Relaxed structures: amorphous Si94Al6 oxynitride with 94% N

A learned potential made each cell by melting and quenching, and DFT then relaxed it at 0 K.

A cell of the glass, with its volume free (Al3N53O3Si39), relaxed in r2SCAN+rVV10:
98
Lattice="10.2932 0 0 0 10.2932 0 0 0 10.2932" pbc="T T T"
N 4.137 4.018 0.233
N 2.52 9.683 0.328
N 9.655 6.107 0.517
Si 4.313 9.631 0.566
N 6.58 3.929 0.75
N 1.388 2.096 0.807
Si 7.784 2.71 0.855
N 4.102 1.148 0.955
N 2.67 6.525 0.967
Si 9.818 7.718 1.003
N 8.377 8.747 1.006
Si 10.262 4.642 1.166
Si 2.355 0.781 1.308
N 9.284 3.265 1.542
Si 4.3 6.961 1.508
Si 5.115 4.23 1.658
O 10.136 0.49 1.765
N 7.532 1.246 1.771
Si 8.619 10.157 1.902
Si 0.133 2.091 2.044
N 4.553 8.602 1.986
Si 1.639 6.496 2.317
O 0.496 7.713 2.286
N 4.94 5.712 2.453
N 0.886 4.94 2.592
Si 4.42 1.364 2.698
N 4.938 2.995 2.888
N 2.769 0.934 3.018
N 5.536 0.28 3.397
Si 7.151 0.872 3.476
N 2.565 6.981 3.637
Si 5.114 8.906 3.623
N 8.451 10.055 3.616
N 0.59 2.334 3.71
Si 0.677 4.066 4.134
Al 5.674 6.053 4.117
N 6.339 7.737 4.083
Si 5.931 3.303 4.235
N 6.877 4.679 4.307
Si 1.669 1.059 4.363
N 7.053 2.07 4.62
N 1.081 9.707 4.576
Si 2.293 8.391 4.712
Si 9.619 9.59 4.844
N 2.3 4.294 4.919
N 3.898 8.939 4.889
Si 2.879 5.947 4.995
N 9.776 4.826 5.11
N 9.213 7.982 5.191
Si 7.499 7.775 5.385
Si 8.102 4.657 5.529
Si 3.294 3.095 5.631
N 4.454 5.802 5.577
N 4.97 2.952 5.725
N 2.351 1.687 5.878
N 1.846 7.096 5.914
Al 9.961 6.512 6.028
N 9.277 0.385 6.162
Si 6.58 2.283 6.265
N 6.808 9.057 6.257
N 7.784 6.217 6.354
Al 4.873 9.034 6.474
N 7.795 3.381 6.727
Si 7.815 10.15 6.977
Si 4.657 5.951 7.303
N 6.687 1.054 7.357
N 4.125 0.186 7.478
Si 2.628 0.936 7.505
Si 1.893 6.742 7.598
N 5.062 7.577 7.573
Si 10.022 0.603 7.725
N 0.276 6.331 7.796
N 1.279 10.222 7.998
N 3.137 5.588 8.105
Si 7.431 5.969 8.068
N 10.129 2.275 8.254
Si 8.613 3.194 8.252
N 5.905 5.1 8.26
Si 5.425 0.733 8.442
N 8.689 10.02 8.459
N 8.583 4.848 8.672
N 2.575 2.196 8.767
N 2.439 7.838 8.752
N 5.236 2.307 9.041
N 7.468 7.504 8.961
Si 5.768 7.956 9.078
Si 10.035 5.532 9.177
Si 1.512 9.093 9.335
Si 1.066 2.71 9.44
O 7.926 2.406 9.533
Si 5.677 3.92 9.522
Si 8.616 8.733 9.51
Si 3.223 6.575 9.62
N 5.532 9.645 9.607
N 0.021 8.486 9.847
Si 3.815 2.448 9.944
N 0.729 4.312 9.895
N 4.808 7.029 10.156

A cell of the glass, with its volume free (Al2N54O4Si41), relaxed in r2SCAN+rVV10:
101
Lattice="10.3691 0 0 0 10.3691 0 0 0 10.3691" pbc="T T T"
N 2.963 0.881 0.028
Si 4.738 1.343 0.072
N 7.71 5.507 0.137
Si 7.596 1.074 0.518
N 9.07 7.82 0.63
Si 2.058 5.991 0.656
Si 2.564 9.751 0.703
Si 7.476 3.998 0.917
N 6.468 8.198 0.945
N 3.84 8.827 0.916
Si 9.88 2.776 0.98
Si 7.668 6.95 1.117
N 0.96 9.556 1.109
N 9.224 1.183 1.296
N 5.941 1.083 1.412
O 1.085 2.894 1.369
Si 4.473 3.966 1.431
N 3.534 5.49 1.478
Si 0.014 8.195 1.627
N 0.972 6.757 1.909
N 8.831 3.715 1.965
N 6.11 4.139 1.983
Si 0.01 0.234 2.184
N 3.779 2.609 2.311
Si 2.094 2.446 2.53
Al 6.14 7.997 2.719
N 7.457 6.743 2.8
Si 5.07 1.568 2.877
N 9.686 9.242 2.978
N 1.184 1.07 3.148
Si 3.737 6.197 3.067
N 4.407 7.684 3.192
N 4.128 0.406 3.703
Si 6.045 4.142 3.721
Si 0.813 6.45 3.679
Al 9.12 3.885 3.846
N 1.759 3.407 3.925
N 4.535 4.9 3.919
Si 4.26 9.09 4.035
N 5.924 2.459 4.136
N 9.763 5.612 4.111
N 2.365 5.979 4.073
Si 8.239 6.399 4.246
O 6.034 9.086 4.2
Si 2.948 4.471 4.548
Si 0.94 2.014 4.585
O 0.644 7.825 4.561
N 7.4 4.79 4.75
Si 9.761 8.842 4.674
N 9.652 2.352 4.869
N 8.277 7.989 5.164
N 3.168 9.251 5.299
Si 3.471 0.599 5.356
N 7.424 0.534 5.543
Si 7.026 9.202 5.547
Si 6.17 1.751 5.7
N 2.148 1.622 5.779
Si 8.952 1.173 5.936
N 9.961 10.105 5.917
N 3.325 4.205 6.168
N 4.849 0.911 6.354
Si 6.988 4.646 6.528
N 6.578 2.984 6.831
N 5.9 5.968 6.782
Si 2.787 8.519 6.765
Si 2.362 2.968 6.881
Si 4.206 5.489 6.935
N 6.061 8.906 6.952
N 3.444 7.01 7.073
N 1.194 8.277 7.195
N 0.842 3.499 7.499
Si 0.248 9.675 7.488
N 8.858 1.773 7.585
Si 5.011 10.142 7.689
Si 6.19 7.416 7.836
N 8.033 4.603 7.895
N 3.306 9.81 7.861
N 0.914 0.731 8.269
Si 10.354 2.168 8.289
N 3.139 2.402 8.27
Si 7.7 2.911 8.254
N 4.012 5.156 8.596
N 7.72 7.419 8.618
Si 2.576 0.811 8.692
Si 0.679 7.475 8.656
N 10.177 5.977 8.838
Si 3.566 6.823 8.813
N 9.954 8.826 8.8
Si 0.595 4.439 8.968
Si 8.432 5.875 8.966
N 5.016 7.659 9.087
Si 3.384 3.77 9.316
N 5.388 0.121 9.354
Si 8.518 8.685 9.615
N 10.01 3.154 9.661
N 2.108 7.184 9.681
O 7.884 10.157 9.9
N 7.408 2.636 10.018
N 1.94 4.565 9.995
N 4.57 3.113 10.314
Si 5.205 8.808 10.344

A cell of the glass, with its volume free (Al3N53O3Si39), relaxed in r2SCAN+rVV10:
98
Lattice="10.2156 0 0 0 10.2156 0 0 0 10.2156" pbc="T T T"
N 8.292 1.278 0.159
Si 4.294 4.279 0.213
Si 2.47 1.437 0.27
Si 0.125 8.432 0.266
N 7.138 6.424 0.43
N 3.698 2.696 0.495
Si 6.759 8.063 0.64
N 1.37 7.168 0.666
N 0.987 2.038 0.959
N 6.149 1.024 1.169
N 3.429 0.395 1.295
Si 3.771 8.937 1.322
Si 4.55 1.663 1.55
Si 6.711 5.096 1.51
Si 7.753 1.89 1.613
N 5.389 8.578 1.561
N 7.553 3.554 1.747
N 4.977 4.83 1.669
N 7.745 9.013 1.701
N 0.073 8.697 2.008
Si 6.338 9.791 2.207
Si 1.406 7.658 2.305
Si 1.103 2.976 2.366
N 10.136 4.236 2.647
N 3.019 8.164 2.66
N 8.829 1.035 2.756
N 2.437 4.115 2.794
Si 8.973 9.404 2.797
N 7.355 5.656 3.025
N 4.701 2.34 3.106
Si 4.2 4.049 3.065
Si 8.43 4.262 3.073
Si 1.145 5.018 3.584
N 0.993 6.67 3.635
N 6.253 0.064 3.784
N 1.029 1.973 3.925
Si 9.37 1.859 4.185
Si 6.22 6.131 4.217
Si 3.882 8.415 4.182
Si 4.989 1.102 4.318
N 5.553 7.75 4.347
N 8.355 3.232 4.391
N 4.948 4.94 4.365
N 8.434 8.843 4.426
N 3.718 10.155 4.45
N 0.742 9.257 4.729
Al 1.953 0.371 4.758
Si 6.758 8.963 4.83
Si 1.169 7.617 5.06
O 3.451 3.145 5.239
N 1.08 4.396 5.196
Si 1.814 2.859 5.302
N 2.892 7.643 5.374
O 7.171 6.048 5.519
N 8.966 1.104 5.645
Si 9.472 9.666 5.602
N 5.761 1.611 5.762
Al 7.496 2.452 5.809
Si 4.541 4.255 5.887
N 0.285 6.8 6.341
N 1.853 1.48 6.372
Si 0.275 5.083 6.506
N 6.665 9.251 6.564
N 6.193 3.952 6.806
N 3.569 5.313 6.822
Si 3.437 6.991 6.836
N 8.951 4.394 6.937
Si 7.444 5.258 6.891
Si 5.748 0.45 6.986
N 10.006 9.328 7.179
N 4.144 0.067 7.498
Si 3.085 1.437 7.614
N 4.732 7.71 7.672
Si 0.252 7.817 7.762
Si 6.44 8.034 7.845
N 3.836 2.984 7.878
N 1.11 4.428 7.885
Al 0.568 0.594 7.964
N 7.363 6.566 7.985
Si 2.794 4.459 8.094
N 2.183 7.62 8.068
Si 5.578 3.046 8.196
N 6.31 1.453 8.346
Si 3.656 8.893 8.405
Si 9.736 3.769 8.487
N 9.972 2.11 8.591
N 2.246 0.87 8.927
N 9.602 7.427 9.219
N 6.725 9.017 9.336
Si 8.38 6.165 9.406
O 5.67 3.995 9.513
N 8.921 4.631 9.623
N 3.196 5.292 9.581
Si 6.935 0.543 9.686
Si 2.574 6.924 9.739
N 0.209 9.935 9.785
N 3.553 8.326 9.997
Si 9.955 1.307 10.106

A cell of the glass, with its volume free (Al2N54O4Si41), relaxed in r2SCAN+rVV10:
101
Lattice="10.4112 0 0 0 10.4112 0 0 0 10.4112" pbc="T T T"
N 1.499 2.524 0.018
Si 4.664 6.795 0.009
N 1.525 6.103 0.117
Si 10.243 3.101 0.207
Si 10.317 5.584 0.222
Si 6.436 8.935 0.428
N 5.165 10.148 0.491
N 3.486 7.965 0.636
Si 8.654 0.592 1.037
N 2.404 0.209 1.051
Si 2.601 1.925 1.195
N 5.021 5.64 1.196
N 9.442 6.683 1.213
N 4.358 2.21 1.301
Si 2.148 7.186 1.312
Si 3.764 9.543 1.291
N 9.856 9.875 1.423
N 10.117 4.279 1.459
Si 9.773 8.221 1.904
N 1.093 8.294 1.981
N 6.571 8.282 2.014
Si 1.086 10.011 1.959
O 7.092 0.535 2.293
O 9.131 1.709 2.317
Si 4.024 5.428 2.414
Si 9.336 5.395 2.417
O 2.06 2.653 2.549
O 7.676 5.487 2.636
N 2.606 6.263 2.711
Si 5.045 2.663 2.789
N 6.692 3.173 2.856
Si 7.29 7.195 3.048
N 4.109 9.565 2.95
Si 7.763 1.824 3.132
Al 5.998 9.688 3.143
N 8.847 7.974 3.433
N 1.226 0.337 3.526
N 4.423 4.215 3.575
Si 1.399 2.025 3.898
Si 6.587 4.663 3.866
N 9.882 5.671 4.036
N 5.069 1.554 4.122
N 6.345 6.365 4.266
Si 2.293 6.797 4.344
N 10.409 2.844 4.399
Si 4.05 9.063 4.543
N 1.114 8.058 4.65
Si 9.9 7.337 4.654
N 7.777 1.432 4.799
Si 0.254 4.431 4.895
N 1.89 5.13 4.926
N 5.739 8.954 4.899
Si 3.328 4.091 4.987
N 3.717 7.421 4.973
Si 1.26 9.832 4.969
N 2.674 2.479 5.075
Si 6.296 2.129 5.272
Si 3.888 1.331 5.411
N 6.741 3.869 5.398
Si 5.423 7.307 5.377
Al 9.41 1.725 5.533
N 3.034 10.153 5.585
N 0.154 0.341 5.899
N 9.662 7.446 6.308
N 5.16 1.763 6.546
N 3.694 4.776 6.463
N 0.228 4.353 6.588
Si 1.876 4.897 6.882
Si 7.191 4.2 7.03
N 5.555 6.807 7.018
N 8.45 2.889 7.485
N 8.209 5.479 7.462
Si 8.431 7.195 7.495
Si 0.448 0.19 7.577
Si 0.487 7.655 7.595
N 1.342 9.109 7.632
Si 2.914 9.874 7.557
Si 4.755 5.405 7.652
N 1.596 6.383 7.722
Si 9.487 4.338 7.812
N 7.374 8.544 7.762
N 4.373 9.284 7.947
N 1.949 1.02 7.971
N 5.822 4.079 8.003
Si 5.322 2.432 8.132
Si 5.672 8.238 8.094
N 9.263 0.295 8.274
N 2.16 4.028 8.387
Si 8.23 1.675 8.817
N 9.576 7.776 8.756
Si 2.365 2.42 8.901
Si 8.551 9.231 8.87
Si 2.32 5.609 9.107
N 3.976 5.941 9.09
N 6.501 1.649 9.16
N 4.038 2.043 9.166
N 9.957 4.416 9.424
N 5.936 7.706 9.76
Si 5.144 1.335 10.313
N 9.005 1.939 10.329
N 7.824 9.793 10.328

A cell of the glass, with its volume free (Al3N53O3Si39), relaxed in r2SCAN+rVV10:
98
Lattice="10.1342 0 0 0 10.1342 0 0 0 10.1342" pbc="T T T"
N 5.922 7.164 0.045
N 2.195 4.113 0.233
N 4.411 2.445 0.332
Si 3.563 5.28 0.327
O 8.868 7.399 0.534
Si 2.624 2.434 0.607
Si 0.83 5.185 0.585
N 7.434 3.292 0.741
N 1.2 8.863 0.723
N 4.663 9.537 0.793
Si 7.922 4.882 0.917
Si 9.66 8.751 1.049
N 9.554 4.619 1.428
Si 2.208 7.688 1.44
N 6.545 0.922 1.637
Si 6.134 7.176 1.767
N 4.238 4.816 1.897
N 1.44 6.185 1.892
Si 7.255 2.306 2.079
Si 4.571 3.127 2.052
N 7.031 5.741 2.078
Si 5.624 9.811 2.236
N 3.028 2.247 2.313
N 4.56 7.281 2.618
N 6.839 8.522 2.559
N 8.776 2.265 2.841
N 9.64 8.767 2.822
Si 9.553 3.764 2.904
N 6.063 3.183 3.01
N 2.318 8.537 3.018
Si 6.799 4.737 3.446
Si 1.501 5.448 3.44
Si 4.337 5.753 3.354
N 0.998 3.761 3.501
Si 1.996 2.309 3.705
Si 3.853 8.436 3.74
Si 8.14 8.622 3.695
Si 0.975 9.342 3.722
N 4.648 9.984 3.722
N 0.818 0.971 3.781
N 8.471 4.645 4.128
Si 9.243 1.308 4.158
N 2.962 5.516 4.255
N 5.7 5.523 4.426
N 8.121 0.022 4.479
N 0.783 6.43 4.654
N 3.193 2.344 5.013
Si 4.276 0.915 5.099
Si 9.333 6.125 5.108
N 8.205 7.403 5.062
N 3.76 7.721 5.329
O 1.086 9.074 5.386
Si 2.415 6.626 5.515
N 9.07 2.312 5.567
N 5.865 1.259 5.744
Si 8.423 3.866 5.797
Si 7.099 0.095 5.873
Si 5.65 5.11 6.082
N 6.236 8.791 6.21
N 6.759 3.772 6.295
N 3.514 10.09 6.314
O 4.118 4.707 6.356
Si 3.22 3.328 6.516
N 9.333 5.143 6.509
Si 7.311 7.501 6.61
Si 4.53 8.676 6.58
Si 1.821 9.816 6.697
Si 9.386 1.498 7.038
Si 5.946 2.385 6.984
N 0.887 1.031 7.143
N 8.203 0.323 7.194
N 6.253 6.26 7.209
N 2.105 6.494 7.174
N 1.801 3.626 7.391
N 4.32 2.56 7.566
Al 0.816 5.198 7.557
N 8.333 7.804 8.02
N 4.29 8.143 8.189
N 1.711 8.973 8.228
Si 1.092 2.348 8.271
N 9.504 2.66 8.317
Si 2.685 7.521 8.463
Si 8.09 9.471 8.628
N 6.465 2.376 8.651
Si 4.948 3.203 9.023
Si 6.119 5.966 8.955
N 6.49 9.676 9.093
Al 8.015 3.218 9.156
N 0.271 5.817 9.222
Si 8.925 6.657 9.17
N 4.818 4.879 9.273
N 7.743 5.322 9.36
Si 1.019 9.903 9.515
Si 5.245 8.627 9.592
N 1.662 1.465 9.698
N 9.363 9.848 9.779
Al 5.774 0.91 10.107
N 2.94 6.889 10.122

A cell of the glass, with its volume free (Al2N54O4Si41), relaxed in r2SCAN+rVV10:
101
Lattice="10.3846 0 0 0 10.3846 0 0 0 10.3846" pbc="T T T"
Si 2.517 2.015 0.005
Si 10.216 7.345 0.146
Si 5.132 0.784 0.182
Si 6.543 8.305 0.185
N 5.164 9.298 0.387
N 8.175 3.73 0.704
N 6.565 6.463 0.67
N 7.887 9.16 0.715
N 3.752 1.34 0.922
Si 7.861 2.038 0.912
O 2.051 3.261 0.923
Si 4.94 5.865 0.947
N 2.425 8.408 0.905
Si 10.33 0.986 1.016
N 6.173 1.94 0.994
Si 4 8.691 1.58
Al 7.578 5.025 1.916
N 0.093 7.377 1.885
N 10.233 9.933 1.909
N 10.155 2.324 2.111
Si 1.092 8.763 2.14
N 5.33 4.61 2.156
N 4.383 7.005 2.167
Si 1.278 3.068 2.317
Si 8.539 9.675 2.279
N 8.052 0.928 2.531
Si 5.854 2.906 2.51
Si 3.711 1.108 2.613
N 1.066 4.717 2.719
N 3.942 9.831 2.756
Si 10.325 6.067 2.986
N 2.134 1.687 3.052
N 7.391 3.339 3.225
Si 8.867 2.205 3.271
N 8.73 5.537 3.338
Si 4.741 5.82 3.405
N 4.886 2.025 3.581
N 8.151 8.652 3.722
N 1.617 9.195 3.749
Si 1.877 5.136 4.138
Si 1.913 0.541 4.326
N 6.095 6.383 4.266
N 0.916 6.526 4.372
Si 6.681 8.005 4.355
Si 8.214 4.283 4.457
N 3.586 5.217 4.501
O 5.521 9.011 4.539
Al 3.808 9.179 4.507
N 9.387 3.029 4.709
Si 1.334 8.025 5.044
N 1.743 3.75 5.102
N 3.422 0.455 5.163
Si 4.71 1.551 5.293
N 0.702 1.021 5.36
Si 8.738 8.848 5.399
Si 0.485 2.712 5.551
N 2.88 8.089 5.741
N 8.719 0.058 5.907
Si 3.2 4.14 5.902
N 7.292 4.572 5.94
Si 6.451 6.035 5.903
N 10.357 8.617 5.93
N 7.303 7.718 6.076
N 6.055 1.019 6.337
N 4.163 2.827 6.348
Si 0.109 10.287 6.544
Si 7.699 0.923 6.898
N 0.561 2.963 7.188
N 5.33 6.344 7.178
Si 3.085 8.749 7.296
N 2.765 4.906 7.43
N 4.865 9.091 7.436
Si 6.091 7.918 7.47
N 8.219 2.437 7.577
Si 7.232 3.827 7.564
N 1.842 9.861 7.676
Si 5.671 0.126 7.798
N 10.008 0.555 8.133
Si 4.406 2.628 8.096
O 5.72 3.632 8.223
Si 3.862 6.042 8.171
Si 9.803 2.298 8.305
Si 1.592 3.779 8.273
N 7.327 10.262 8.311
N 3.045 7.519 8.453
N 7.941 4.932 8.618
N 4.902 1.147 8.884
N 2.896 2.821 8.93
N 6.908 7.727 8.95
Si 0.872 10.091 9.027
N 0.101 3.616 9.381
Si 7.536 6.272 9.543
Si 8.613 9.97 9.537
N 10.075 8.877 9.619
Si 9.138 4.49 9.897
N 3.898 5.899 10
O 1.123 6.5 9.952
Si 2.589 7.167 10.044
N 1.262 0.844 10.298
N 8.937 1.164 10.295
N 9.04 6.164 10.368
